Relaxed structures from a DFT study of Bi on P's site in GaAl3P4 (P-43m)

They can include metastable forms and reference structures, such as a clean host or a free molecule. Learned potentials proposed many of the starting structures, and made any amorphous part.

A periodic cell (GaAl3P4), relaxed in r2SCAN:
{"group": "P-43m", "cell": {"a": 5.473}, "sites": [["Al", "3c", 0, 0.5, 0.5], ["Ga", "1a", 0, 0, 0], ["P", "4e", 0.2502, 0.2502, 0.7498]]}

A periodic cell (18 Al, 1 Bi, 6 Ga and 23 P atoms), relaxed in r2SCAN:
48
Lattice="-5.4726 -5.4726 5.4726 -5.4726 5.4726 5.4726 -5.4726 0 -10.9453" pbc="T T T"
P -6.885 1.364 -6.817
Al -8.065 -2.576 -5.634
Ga -5.442 0.039 -5.483
Al -8.229 2.731 -5.458
Bi -9.564 -4.096 -4.099
P -6.796 -1.317 -4.11
P -9.573 1.361 -4.107
Al -2.746 -0.019 -2.768
Al -10.925 2.732 -2.764
Al -5.477 -2.732 -2.735
Al -8.208 0.005 -2.741
Al -5.439 2.705 -2.737
Al -11.094 -2.578 -2.595
P -4.104 -1.375 -1.379
P -12.266 1.364 -1.402
P -6.839 1.366 -1.374
P -9.574 -1.316 -1.324
P -9.583 4.048 -1.32
Al -8.2 -2.726 -0.003
Ga -10.933 0.038 0.045
Ga -5.475 -0.013 -0.022
Al -8.209 2.698 0.027
P -4.11 1.37 1.317
P -9.546 -4.1 1.354
P -12.263 -1.42 1.362
P -6.842 -1.358 1.363
P -9.568 1.369 1.418
P -6.838 4.081 1.365
Al -5.485 -2.726 2.73
Al -2.741 0.035 2.683
Al -5.47 2.699 2.705
Al -8.204 -0.013 2.752
Al -13.532 -0.161 2.887
P -4.112 -1.308 4.043
P -6.884 -4.103 4.053
P -9.577 -1.373 4.106
P -12.27 1.367 4.148
P -6.843 1.367 4.1
P -4.102 4.054 4.052
Ga -5.596 5.344 5.338
Al -8.207 -2.733 5.46
Ga -10.925 -0.012 5.505
Ga -5.472 0.009 5.47
Al -8.236 2.709 5.465
P -6.891 -1.315 6.83
P -6.884 4.059 6.835
P -9.594 1.379 6.856
Al -8.235 0.033 8.217

A periodic cell (18 Al, 1 Bi, 6 Ga and 23 P atoms, charge +2), relaxed in r2SCAN:
48
Lattice="-5.4726 -5.4726 5.4726 -5.4726 5.4726 5.4726 -5.4726 0 -10.9453" pbc="T T T"
P -6.889 1.356 -6.798
Al -8.024 -2.528 -5.685
Ga -5.419 0.039 -5.467
Al -8.222 2.702 -5.428
P -6.797 -1.31 -4.105
P -9.585 1.357 -4.104
Bi -9.452 -3.971 -3.986
Al -5.465 -2.725 -2.752
Al -8.206 0.018 -2.745
Al -2.745 -0.026 -2.746
Al -10.912 2.703 -2.742
Al -5.438 2.687 -2.722
Al -11.201 -2.546 -2.579
P -6.864 -4.087 -1.39
P -15.014 -1.383 -1.373
P -4.11 -1.37 -1.368
P -9.571 -1.34 -1.361
P -12.286 1.359 -1.411
P -6.841 1.362 -1.359
P -9.59 4.025 -1.301
Al -8.215 -2.724 0.003
Ga -10.946 0.028 0.029
Ga -5.479 -0.008 -0.003
Al -8.206 2.684 0.047
P -12.241 -1.448 1.347
P -4.115 1.38 1.341
P -9.534 -4.096 1.371
P -6.858 -1.353 1.362
P -1.417 -1.41 1.418
P -9.584 1.353 1.403
P -6.844 4.098 1.375
Al -5.483 -2.705 2.711
Al -8.217 -0.007 2.749
Al -2.765 0.055 2.715
Al -5.491 2.713 2.717
Al -13.521 -0.293 2.89
P -4.132 -1.306 4.047
P -6.849 -4.058 4.116
P -9.588 -1.367 4.097
P -6.851 1.378 4.106
Ga -5.753 5.182 5.239
Al -8.253 -2.707 5.487
Ga -10.951 -0.026 5.473
Ga -5.481 0.021 5.471
Al -8.25 2.707 5.461
P -6.921 -1.291 6.821
P -9.641 1.382 6.832
Al -8.254 0.065 8.189

A periodic cell (18 Al, 1 Bi, 6 Ga and 23 P atoms, charge +2, atomic moments summing to 1.3 μB), relaxed in r2SCAN:
48
Lattice="-5.4726 -5.4726 5.4726 -5.4726 5.4726 5.4726 -5.4726 0 -10.9453" pbc="T T T"
P -6.927 1.35 -6.781
Al -7.958 -2.561 -5.694
Ga -5.457 0.045 -5.465
Al -8.255 2.727 -5.432
Bi -9.59 -4.032 -4.082
P -6.801 -1.337 -4.086
P -9.585 1.354 -4.103
Al -2.765 -0.02 -2.765
Al -10.912 2.728 -2.774
Al -8.216 0.01 -2.741
Al -5.449 2.703 -2.722
Al -11.203 -2.558 -2.526
P -4.105 -1.361 -1.367
P -12.244 1.344 -1.426
P -6.848 1.363 -1.373
P -6.805 -4.069 -1.331
P -9.567 -1.35 -1.347
P -9.6 4.093 -1.348
Al -8.211 -2.725 0.019
Ga -10.914 0.03 0.028
Ga -5.486 -0.009 -0.008
Al -8.195 2.713 0.017
P -12.262 -1.413 1.34
P -9.565 -4.096 1.361
P -6.855 -1.352 1.371
P -1.423 -1.402 1.396
P -9.568 1.376 1.388
P -4.124 1.365 1.35
P -6.844 4.103 1.369
Al -5.493 -2.725 2.712
Al -8.211 0.002 2.748
Al -2.776 0.027 2.719
Al -10.916 2.744 2.738
Al -5.5 2.705 2.714
Al -13.418 -0.225 2.954
P -6.896 -4.073 4.067
P -9.585 -1.365 4.099
P -4.136 -1.359 4.091
P -6.848 1.367 4.115
P -4.097 4.082 4.076
Ga -5.727 5.253 5.245
Al -8.254 -2.73 5.476
Ga -10.924 -0.021 5.5
Ga -5.485 0.011 5.483
Al -8.246 2.711 5.458
P -6.908 -1.328 6.825
P -9.604 1.383 6.85
Al -8.243 0.041 8.198

A periodic cell (18 Al, 1 Bi, 6 Ga and 23 P atoms, charge +4), relaxed in r2SCAN:
48
Lattice="-5.4726 -5.4726 5.4726 -5.4726 5.4726 5.4726 -5.4726 0 -10.9453" pbc="T T T"
P -6.967 1.332 -6.755
Al -8.003 -2.52 -5.577
Ga -5.38 0.11 -5.5
Al -8.343 2.699 -5.427
P -6.701 -1.237 -4.157
P -9.643 1.342 -4.092
Bi -9.154 -3.683 -3.352
Al -2.751 -0.004 -2.772
Al -8.146 0.065 -2.83
Al -10.961 2.711 -2.76
Al -5.419 2.672 -2.773
Al -11.479 -2.403 -2.371
P -6.948 -3.993 -1.561
P -9.496 -1.414 -1.508
P -4.093 -1.369 -1.403
P -12.354 1.362 -1.413
P -6.827 1.375 -1.402
P -9.626 4.02 -1.309
Al -8.178 -2.685 0.033
Ga -5.462 -0.001 -0.045
Ga -11.035 0.068 0.012
Al -8.212 2.648 0.012
P -9.503 -4.069 1.325
P -12.289 -1.455 1.292
P -6.813 -1.34 1.345
P -9.564 1.29 1.342
P -4.131 1.357 1.345
P -6.884 4.077 1.349
P -1.424 -1.387 1.405
Al -10.869 2.786 2.623
Al -5.493 -2.721 2.718
Al -8.183 -0.021 2.731
Al -2.808 0.012 2.72
Al -5.502 2.693 2.7
Al -13.236 -0.587 3.183
P -6.882 -4.067 4.075
P -9.578 -1.389 4.052
P -4.135 -1.375 4.102
P -6.859 1.366 4.094
P -4.114 4.097 4.071
Ga -5.812 5.182 5.178
Ga -5.486 0.015 5.443
Al -8.236 2.721 5.434
Al -8.269 -2.76 5.48
Ga -10.867 -0.151 5.54
P -6.925 -1.316 6.79
P -9.653 1.402 6.789
Al -8.306 0.057 8.159

A periodic cell (18 Al, 1 Bi, 6 Ga and 23 P atoms, charge +4, atomic moments summing to 1.2 μB), relaxed in r2SCAN:
48
Lattice="-5.4726 -5.4726 5.4726 -5.4726 5.4726 5.4726 -5.4726 0 -10.9453" pbc="T T T"
P -6.891 1.343 -6.836
Al -7.938 -2.425 -5.772
Ga -5.425 0.079 -5.495
Al -8.267 2.702 -5.461
P -6.802 -1.289 -4.093
P -9.601 1.35 -4.124
Bi -9.083 -3.891 -3.589
Al -10.938 2.7 -2.788
Al -2.759 -0.02 -2.742
Al -8.219 0.06 -2.748
Al -5.427 2.663 -2.734
Al -11.269 -2.421 -2.464
P -6.983 -4.014 -1.508
P -4.123 -1.358 -1.372
P -12.323 1.348 -1.417
P -6.85 1.376 -1.373
P -9.568 -1.296 -1.338
P -9.647 4.009 -1.297
Al -8.25 -2.694 0.04
Ga -5.494 -0.004 -0.015
Ga -10.975 0.075 0.041
Al -8.21 2.664 0.052
P -12.243 -1.469 1.302
P -4.138 1.373 1.337
P -9.544 -4.114 1.361
P -6.853 -1.359 1.355
P -1.423 -1.4 1.399
P -9.581 1.345 1.402
P -6.879 4.096 1.366
Al -5.504 -2.728 2.7
Al -8.199 -0.014 2.742
Al -2.792 0.037 2.684
Al -5.499 2.707 2.706
Al -10.9 2.774 2.692
Al -13.299 -0.575 3.118
P -6.872 -4.069 4.087
P -9.582 -1.384 4.068
P -4.162 -1.334 4.065
P -6.863 1.379 4.093
Ga -5.788 5.177 5.186
Al -8.251 2.72 5.433
Al -8.258 -2.743 5.482
Ga -10.899 -0.12 5.518
Ga -5.499 0.038 5.452
P -6.902 -1.314 6.796
P -9.65 1.394 6.794
Al -8.288 0.046 8.156
P -9.563 -1.38 9.547

A periodic cell (18 Al, 1 Bi, 6 Ga and 23 P atoms, charge +1, atomic moments summing to 0.6 μB), relaxed in r2SCAN:
48
Lattice="-5.4726 -5.4726 5.4726 -5.4726 5.4726 5.4726 -5.4726 0 -10.9453" pbc="T T T"
P -6.889 1.358 -6.804
Al -8.048 -2.555 -5.656
Ga -5.43 0.043 -5.467
Al -8.228 2.715 -5.439
Bi -9.547 -4.059 -4.079
P -6.797 -1.314 -4.107
P -9.582 1.358 -4.103
Al -5.477 -2.729 -2.739
Al -8.213 0.005 -2.743
Al -2.743 -0.022 -2.745
Al -10.92 2.717 -2.75
Al -5.44 2.696 -2.726
Al -11.159 -2.563 -2.594
P -6.838 -4.103 -1.36
P -4.114 -1.37 -1.368
P -12.275 1.36 -1.404
P -6.848 1.364 -1.37
P -9.58 -1.333 -1.343
P -9.594 4.039 -1.306
Al -8.21 -2.728 -0.003
Ga -10.936 0.035 0.039
Ga -5.485 -0.005 -0.009
Al -8.209 2.693 0.039
P -12.249 -1.437 1.349
P -4.12 1.38 1.331
P -9.535 -4.097 1.371
P -6.856 -1.356 1.363
P -1.427 -1.418 1.403
P -9.577 1.364 1.416
P -6.845 4.092 1.374
Al -5.488 -2.714 2.723
Al -2.76 0.051 2.701
Al -5.484 2.713 2.718
Al -8.21 -0.008 2.753
Al -13.532 -0.232 2.88
P -4.126 -1.306 4.047
P -6.867 -4.077 4.093
P -9.588 -1.365 4.103
P -6.848 1.376 4.109
P -4.082 4.073 4.079
Ga -5.669 5.266 5.316
Al -8.236 -2.716 5.475
Ga -10.949 -0.016 5.486
Ga -5.477 0.016 5.472
Al -8.248 2.71 5.467
P -6.916 -1.295 6.824
P -9.627 1.381 6.843
Al -8.25 0.056 8.205

A periodic cell (18 Al, 1 Bi, 6 Ga and 23 P atoms, charge +3, atomic moments summing to 0.6 μB), relaxed in r2SCAN:
48
Lattice="-5.4726 -5.4726 5.4726 -5.4726 5.4726 5.4726 -5.4726 0 -10.9453" pbc="T T T"
P -6.886 -1.394 -9.527
P -6.926 1.342 -6.776
Al -7.945 -2.536 -5.73
Ga -5.438 0.049 -5.464
Al -8.253 2.711 -5.423
P -6.803 -1.332 -4.092
P -9.587 1.346 -4.106
Bi -9.471 -3.95 -3.968
Al -2.755 -0.024 -2.753
Al -10.902 2.713 -2.772
Al -8.213 0.015 -2.745
Al -5.442 2.689 -2.723
Al -11.248 -2.548 -2.526
P -6.844 -4.059 -1.37
P -15.025 -1.37 -1.375
P -9.57 -1.353 -1.364
P -4.107 -1.361 -1.366
P -12.255 1.343 -1.44
P -6.846 1.363 -1.371
P -9.604 4.072 -1.334
Al -8.221 -2.72 0.019
Ga -10.931 0.035 0.023
Ga -5.487 -0.008 -0.005
Al -8.194 2.698 0.029
P -12.246 -1.435 1.327
P -9.551 -4.098 1.367
P -6.859 -1.351 1.366
P -9.576 1.366 1.384
P -4.127 1.37 1.351
P -6.848 4.107 1.369
Al -5.493 -2.716 2.705
Al -8.213 0.001 2.745
Al -2.782 0.039 2.722
Al -10.912 2.749 2.727
Al -5.504 2.71 2.716
Al -13.398 -0.314 2.971
P -6.87 -4.058 4.097
P -9.588 -1.366 4.09
P -4.143 -1.35 4.083
P -6.85 1.373 4.113
Ga -5.777 5.194 5.211
Al -8.267 -2.722 5.483
Ga -10.929 -0.036 5.486
Ga -5.488 0.015 5.479
Al -8.243 2.715 5.456
P -6.919 -1.316 6.816
P -9.627 1.392 6.831
Al -8.255 0.055 8.179

A periodic cell (18 Al, 1 Bi, 6 Ga and 23 P atoms, charge +3, atomic moments summing to 1.9 μB), relaxed in r2SCAN:
48
Lattice="-5.4726 -5.4726 5.4726 -5.4726 5.4726 5.4726 -5.4726 0 -10.9453" pbc="T T T"
P -6.89 1.339 -6.812
Al -7.948 -2.461 -5.736
Ga -5.437 0.044 -5.461
Al -8.253 2.722 -5.441
Bi -9.573 -4.12 -4.088
P -6.805 -1.333 -4.073
P -9.585 1.354 -4.104
Al -2.772 -0.027 -2.766
Al -10.922 2.723 -2.772
Al -8.209 0.031 -2.738
Al -5.448 2.705 -2.711
Al -11.223 -2.461 -2.47
P -4.111 -1.364 -1.37
P -12.283 1.343 -1.394
P -6.845 1.369 -1.369
P -6.802 -4.075 -1.324
P -9.544 -1.333 -1.334
P -9.612 4.069 -1.331
Al -8.204 -2.734 0.029
Ga -10.922 0.045 0.049
Ga -5.49 -0.016 -0.014
Al -8.186 2.704 0.03
P -12.274 -1.409 1.337
P -4.133 1.369 1.34
P -9.568 -4.091 1.367
P -6.849 -1.358 1.367
P -1.426 -1.408 1.394
P -9.558 1.371 1.397
P -6.848 4.109 1.369
Al -5.494 -2.734 2.704
Al -8.202 -0.012 2.749
Al -2.778 0.035 2.693
Al -10.915 2.731 2.739
Al -5.511 2.703 2.704
Al -13.399 -0.268 3.014
P -6.897 -4.077 4.06
P -9.583 -1.365 4.099
P -4.154 -1.336 4.074
P -6.854 1.373 4.107
P -4.092 4.069 4.066
Ga -5.747 5.229 5.215
Al -8.252 2.708 5.447
Al -8.257 -2.741 5.47
Ga -10.916 -0.031 5.506
Ga -5.487 0.039 5.471
P -6.889 -1.332 6.807
P -9.6 1.379 6.844
Al -8.252 0.038 8.195

A periodic cell (36 Al, 1 Bi, 12 Ga and 47 P atoms), relaxed in r2SCAN:
96
Lattice="5.4726 10.9453 5.4726 5.4726 5.4726 -10.9453 -5.4726 10.9453 -5.4726" pbc="T T T"
P 1.364 15.003 -12.266
Ga 0.005 10.953 -10.947
Al 2.749 13.658 -10.921
Ga 0.002 16.427 -10.942
Al 2.731 19.154 -10.938
P 4.052 9.623 -9.579
P 1.375 12.317 -9.581
P -1.365 15.053 -9.581
P 4.11 15.054 -9.575
P 1.37 17.79 -9.572
P 4.101 20.526 -9.575
Al -0.003 8.214 -8.207
Al 2.708 10.969 -8.198
Al 0.029 13.691 -8.243
Al 5.47 13.682 -8.206
Al 2.743 16.42 -8.21
Al 5.475 19.159 -8.21
Al 2.734 21.891 -8.204
Al 5.474 24.622 -8.213
Al 5.319 8.362 -8.055
P -1.325 12.318 -6.9
P 1.377 15.051 -6.851
P 4.046 6.846 -6.795
P 1.365 9.58 -6.839
P 6.834 9.631 -6.787
P 4.099 12.322 -6.838
P 6.836 15.048 -6.84
P 4.107 17.794 -6.848
P 1.369 20.524 -6.84
P 6.841 20.525 -6.841
P 4.101 23.264 -6.844
Al -2.584 13.834 -5.626
Al 2.738 2.741 -5.474
Ga -0.002 5.481 -5.467
Ga 0.001 10.954 -5.472
Al 2.736 13.687 -5.471
Al 8.178 13.654 -5.469
Ga 5.471 16.422 -5.471
Ga 0.043 16.451 -5.484
Al 2.753 19.168 -5.477
Al 8.201 19.15 -5.471
Al 2.701 8.218 -5.443
Ga 5.459 10.977 -5.428
P 1.364 6.844 -4.097
P -1.321 9.531 -4.109
P 4.093 9.578 -4.094
Bi -4.09 12.331 -4.088
P 1.371 12.318 -4.103
P 6.827 12.323 -4.072
P 9.53 15.007 -4.104
P -1.315 15.102 -4.111
P 4.104 15.051 -4.103
P 1.401 17.797 -4.118
P 6.839 17.791 -4.099
P 4.112 20.532 -4.108
Al 2.747 5.496 -2.764
Al 0.002 19.126 -2.767
Al -2.736 5.47 -2.736
Al 0.024 8.187 -2.724
Al 5.474 8.214 -2.735
Al 2.732 10.948 -2.729
Al 0.007 13.682 -2.741
Al 5.468 13.695 -2.72
Al 2.741 16.418 -2.738
Al 8.2 16.418 -2.738
Al 2.732 21.891 -2.746
Al -2.588 10.79 -2.586
P 1.366 4.152 -1.419
P -1.37 6.842 -1.371
P 4.107 6.849 -1.372
P 1.37 9.581 -1.361
P 4.096 12.322 -1.367
P 1.371 15.053 -1.371
P 6.838 15.058 -1.36
P -1.376 17.788 -1.375
P 4.1 17.791 -1.371
P 1.368 20.478 -1.416
P -1.331 12.321 -1.331
Ga 0.001 5.476 0.003
Al 2.739 8.209 0
Ga 0.026 10.957 0.027
Ga 5.472 10.95 -0.002
Al 2.736 13.687 0.005
Ga -0.003 16.418 -0.002
Al 2.731 19.15 0.002
P 1.369 6.844 1.37
P 4.105 9.576 1.364
P 1.377 12.325 1.378
P 6.844 12.319 1.365
P 4.105 15.052 1.369
P 1.369 17.786 1.369
Al 2.732 5.472 2.732
Al 2.718 10.939 2.719
Al 5.474 13.677 2.73
P 4.06 12.318 4.061
Ga 5.343 10.817 5.344

A periodic cell (36 Al, 12 Ga and 48 P atoms), relaxed in r2SCAN:
96
Lattice="5.4726 10.9453 5.4726 5.4726 5.4726 -10.9453 -5.4726 10.9453 -5.4726" pbc="T T T"
Al 0.001 13.681 -13.681
P 1.368 15.049 -12.313
Al 2.736 8.208 -10.944
Ga 0 10.947 -10.946
Al 2.736 13.681 -10.944
Ga 0 16.42 -10.946
Al 2.736 19.154 -10.944
P 4.105 9.576 -9.577
P 1.371 12.315 -9.574
P -1.368 15.049 -9.577
P 4.105 15.049 -9.577
P 1.371 17.787 -9.574
P 4.105 20.521 -9.577
Al 0.001 8.208 -8.209
Al 5.473 8.209 -8.209
Al 2.737 10.941 -8.209
Al 0.001 13.681 -8.209
Al 5.473 13.681 -8.209
Al 2.737 16.414 -8.209
Al 5.474 19.154 -8.209
Al 2.737 21.887 -8.209
P 4.1 6.844 -6.845
P 1.368 9.576 -6.841
P 6.841 9.576 -6.841
P -1.372 12.317 -6.845
P 4.1 12.317 -6.845
P 1.368 15.049 -6.841
P 6.841 15.049 -6.841
P 4.1 17.789 -6.845
P 1.368 20.521 -6.841
P 6.841 20.521 -6.841
P 4.1 23.262 -6.845
Al 2.736 2.736 -5.472
Ga 0 5.475 -5.473
Al -2.736 8.208 -5.472
Al 2.736 8.208 -5.471
Ga 0 10.947 -5.473
Ga 5.472 10.947 -5.473
Al -2.736 13.681 -5.472
Al 2.736 13.681 -5.471
Al 8.209 13.681 -5.472
Ga 0 16.42 -5.473
Ga 5.472 16.42 -5.473
Al 2.736 19.154 -5.471
P 1.371 6.842 -4.101
P -1.368 9.576 -4.105
P 4.105 9.576 -4.105
P -4.102 12.315 -4.101
P 1.371 12.315 -4.102
P 6.844 12.315 -4.101
P -1.368 15.049 -4.105
P 4.105 15.049 -4.105
P 9.577 15.049 -4.105
P 1.371 17.787 -4.101
P 6.844 17.787 -4.101
P 4.105 20.521 -4.105
Al 0.001 2.736 -2.736
Al 2.737 5.469 -2.736
Al 0.001 8.208 -2.736
Al 5.473 8.209 -2.736
Al -2.736 10.941 -2.736
Al 2.736 10.941 -2.736
Al 0.001 13.681 -2.736
Al 5.473 13.681 -2.736
Al -2.736 16.414 -2.736
Al 2.737 16.414 -2.736
Al 8.209 16.414 -2.736
Al 0.001 19.154 -2.736
Al 2.737 21.887 -2.736
P 1.368 4.103 -1.368
P -1.372 6.844 -1.372
P 4.1 6.844 -1.372
P 1.368 9.576 -1.368
P -1.372 12.317 -1.372
P 4.1 12.317 -1.372
P 1.369 15.049 -1.368
P 6.841 15.049 -1.368
P -1.372 17.789 -1.372
P 4.1 17.79 -1.372
P 1.368 20.521 -1.368
Ga 0 0.002 0
Ga -0.001 5.475 0
Al 2.736 8.209 0.001
Ga 0 10.947 0
Ga 5.472 10.947 0
Al 2.736 13.681 0.001
Ga 0 16.42 0
P 1.371 6.842 1.371
P 4.105 9.576 1.368
P 1.371 12.315 1.371
P 6.844 12.315 1.371
P 4.105 15.049 1.368
P 1.371 17.787 1.371
Al 2.736 10.941 2.737
Al 2.737 16.414 2.737
P 4.1 12.317 4.1

A periodic cell (36 Al, 1 Bi, 12 Ga and 47 P atoms, charge +2, atomic moments summing to 1.2 μB), relaxed in r2SCAN:
96
Lattice="5.4726 10.9453 5.4726 5.4726 5.4726 -10.9453 -5.4726 10.9453 -5.4726" pbc="T T T"
P 1.359 14.995 -12.267
Al 2.752 13.656 -10.916
Ga 0.017 16.418 -10.93
Al 2.741 19.135 -10.925
P 4.052 9.625 -9.603
P 1.358 12.305 -9.579
P -1.37 15.043 -9.584
P 4.11 15.044 -9.57
P 1.371 17.779 -9.566
P 4.103 20.521 -9.579
Al 2.701 10.973 -8.193
Al 0.026 13.701 -8.234
Al 5.472 13.683 -8.202
Al 2.748 16.414 -8.206
Al 0.01 19.154 -8.203
Al 5.466 19.154 -8.211
Al 2.737 21.881 -8.21
Al 5.482 24.606 -8.215
Al 5.258 8.41 -8.037
P -1.332 12.29 -6.876
P 4.097 23.259 -6.85
P 4.067 6.815 -6.809
P 1.365 9.571 -6.843
P 6.858 9.596 -6.809
P 4.104 12.314 -6.842
P 1.379 15.042 -6.839
P 6.838 15.051 -6.838
P 4.101 17.789 -6.844
P 1.368 20.523 -6.84
P 6.831 20.527 -6.85
Al -2.554 13.885 -5.686
Ga 10.739 16.276 -5.677
Al 2.714 8.226 -5.45
Ga 0.023 10.946 -5.455
Al 2.745 13.683 -5.463
Al 8.181 13.658 -5.488
Ga 0.036 16.444 -5.489
Ga 5.463 16.419 -5.476
Al 2.742 19.16 -5.482
Al 8.169 19.155 -5.475
Ga 5.466 21.892 -5.484
Ga 5.453 10.97 -5.442
P 1.371 6.83 -4.114
P -1.314 9.521 -4.114
P 4.107 9.568 -4.097
Bi -4.074 12.292 -4.076
P 1.385 12.307 -4.1
P 6.84 12.313 -4.088
P 9.548 15.023 -4.093
P -1.332 15.072 -4.084
P 4.107 15.05 -4.105
P 1.389 17.788 -4.102
P 6.826 17.791 -4.104
P 4.103 20.524 -4.112
Al 2.758 5.499 -2.771
Al -0.013 19.132 -2.761
Al 2.73 21.895 -2.767
Al 0.036 8.181 -2.721
Al 2.744 10.94 -2.724
Al 0.026 13.664 -2.73
Al 5.463 13.685 -2.732
Al 2.74 16.409 -2.734
Al 8.175 16.421 -2.746
Al 5.459 19.158 -2.737
Al -2.538 10.767 -2.548
P 1.347 4.151 -1.419
P -1.37 6.838 -1.372
P 4.107 6.841 -1.367
P 1.379 9.571 -1.362
P 4.103 12.316 -1.369
P 1.371 15.048 -1.368
P 6.832 15.05 -1.371
P -1.368 17.783 -1.368
P 4.099 17.787 -1.376
P 1.383 20.498 -1.395
P -1.31 12.316 -1.312
Ga 0.006 5.504 0.004
Al 2.746 8.211 0.001
Ga 0.04 10.936 0.039
Ga 5.471 10.945 -0.009
Al 2.738 13.681 -0.003
Al 8.208 13.684 -0.016
Ga -0.001 16.409 -0.002
Ga 5.464 16.42 -0.005
Al 2.735 19.134 0.01
P 1.374 6.851 1.373
P 4.109 9.579 1.367
P 1.374 12.328 1.374
P 6.843 12.317 1.354
P 4.1 15.054 1.36
P 1.37 17.777 1.368
Al 2.729 5.486 2.73
Al 2.704 10.932 2.705
Al 5.473 13.681 2.699
Al 2.737 16.41 2.735
P 4.046 12.342 4.045

A periodic cell (36 Al, 1 Bi, 12 Ga and 47 P atoms, charge +1, atomic moments summing to 0.6 μB), relaxed in r2SCAN:
96
Lattice="5.4726 10.9453 5.4726 5.4726 5.4726 -10.9453 -5.4726 10.9453 -5.4726" pbc="T T T"
Al 2.905 16.25 -13.505
P 1.359 14.996 -12.264
Ga -0.005 10.948 -10.945
Al 2.743 13.658 -10.911
Ga 0.016 16.418 -10.931
Al 2.744 19.145 -10.928
P 4.058 9.631 -9.597
P 1.355 12.31 -9.566
P -1.372 15.046 -9.581
P 4.11 15.047 -9.575
P 1.375 17.785 -9.569
P 4.104 20.526 -9.575
P 6.837 23.261 -9.577
Al 2.705 10.975 -8.191
Al 0.01 13.698 -8.218
Al 5.471 13.685 -8.201
Al 2.747 16.414 -8.207
Al 0.008 19.157 -8.205
Al 5.472 19.159 -8.206
Al 2.735 21.885 -8.203
Al 8.205 21.89 -8.211
Al 5.468 24.614 -8.213
Al 5.315 8.43 -8.048
P -1.361 12.309 -6.852
P 9.524 17.801 -6.888
P 4.095 6.831 -6.831
P 1.363 9.575 -6.845
P 6.86 9.627 -6.789
P 4.101 12.317 -6.838
P 1.375 15.046 -6.842
P 6.838 15.047 -6.842
P 4.104 17.79 -6.844
P 1.368 20.523 -6.838
P 6.837 20.53 -6.841
P 4.098 23.259 -6.841
Al -2.589 13.903 -5.615
Ga 10.776 16.279 -5.616
Al 2.719 8.224 -5.463
Ga 0.009 10.951 -5.459
Al 2.74 13.687 -5.466
Al 8.172 13.651 -5.474
Ga 5.471 16.418 -5.475
Ga 0.048 16.457 -5.482
Al 2.75 19.168 -5.477
Al 8.188 19.151 -5.473
Ga 5.455 10.977 -5.429
P 1.376 6.836 -4.12
P -1.321 9.526 -4.114
P 4.103 9.568 -4.101
Bi -4.087 12.282 -4.099
P 1.379 12.311 -4.101
P 6.828 12.314 -4.075
P 9.523 15 -4.102
P -1.31 15.107 -4.091
P 4.107 15.051 -4.104
P 1.401 17.794 -4.112
P 6.835 17.79 -4.101
P 4.105 20.53 -4.1
Al 2.754 5.503 -2.768
Al -0.002 19.129 -2.766
Al 0.032 8.186 -2.731
Al 2.739 10.939 -2.729
Al 0.018 13.675 -2.735
Al 5.464 13.69 -2.724
Al 2.74 16.413 -2.735
Al 8.193 16.416 -2.746
Al 5.462 19.155 -2.735
Al 2.718 21.891 -2.743
P 1.351 4.163 -1.419
P -1.375 6.847 -1.375
P 4.111 6.845 -1.373
P 1.374 9.572 -1.366
P 4.1 12.314 -1.368
P 1.368 15.052 -1.369
P 6.84 15.054 -1.363
P -1.369 17.795 -1.368
P 4.1 17.785 -1.371
P 1.365 20.476 -1.411
P -1.319 12.315 -1.323
Ga 0.004 5.508 0
Al 2.747 8.211 -0.004
Ga 0.037 10.945 0.034
Ga 5.47 10.944 0
Al 2.737 13.684 -0.001
Al 8.206 13.68 -0.003
Ga -0.003 16.418 -0.002
Ga 5.467 16.418 -0.001
Al 2.728 19.144 0
P 1.373 6.853 1.372
P 4.103 9.575 1.367
P 1.375 12.328 1.377
P 6.839 12.317 1.367
P 4.1 15.054 1.367
Al 2.742 5.496 2.737
Al 2.714 10.938 2.716
Al 5.469 13.679 2.721

A periodic cell (GaAl3P4), relaxed in HSE06:
{"group": "P-43m", "cell": {"a": 5.473}, "sites": [["Al", "3c", 0, 0.5, 0.5], ["Ga", "1a", 0, 0, 0], ["P", "4e", 0.2502, 0.2502, 0.7498]]}

A periodic cell (18 Al, 1 Bi, 6 Ga and 23 P atoms, charge +2, net moment 2 μB), relaxed in HSE06:
48
Lattice="-5.4726 -5.4726 5.4726 -5.4726 5.4726 5.4726 -5.4726 0 -10.9453" pbc="T T T"
P -6.932 1.341 -6.771
Al -7.954 -2.571 -5.7
Ga -5.446 0.051 -5.455
Al -8.26 2.724 -5.425
Bi -9.588 -4.03 -4.074
P -6.807 -1.338 -4.093
P -9.583 1.342 -4.101
Al -2.759 -0.023 -2.754
Al -10.907 2.722 -2.779
Al -8.217 0.006 -2.738
Al -5.451 2.706 -2.725
Al -11.206 -2.569 -2.523
P -9.574 -1.353 -1.35
P -4.106 -1.366 -1.362
P -12.241 1.335 -1.434
P -6.855 1.37 -1.379
P -9.607 4.098 -1.356
P -6.807 -4.064 -1.337
Al -8.215 -2.725 0.017
Ga -10.903 0.038 0.033
Ga -5.495 -0.006 -0.014
Al -8.202 2.718 0.012
P -12.259 -1.411 1.331
P -4.132 1.366 1.345
P -9.552 -4.093 1.375
P -6.852 -1.36 1.368
P -1.421 -1.396 1.41
P -9.558 1.381 1.399
P -6.851 4.099 1.369
Al -5.492 -2.725 2.716
Al -8.203 -0.004 2.748
Al -2.786 0.034 2.72
Al -10.917 2.748 2.734
Al -5.496 2.71 2.713
Al -13.411 -0.232 2.953
P -6.893 -4.066 4.078
P -9.585 -1.367 4.095
P -4.133 -1.362 4.097
P -6.845 1.37 4.109
Ga -5.733 5.238 5.235
Al -8.256 -2.725 5.483
Ga -10.929 -0.024 5.496
Ga -5.49 0.011 5.484
Al -8.236 2.715 5.459
P -6.908 -1.327 6.835
P -9.612 1.395 6.837
Al -8.254 0.052 8.186
P -9.557 -1.39 9.547
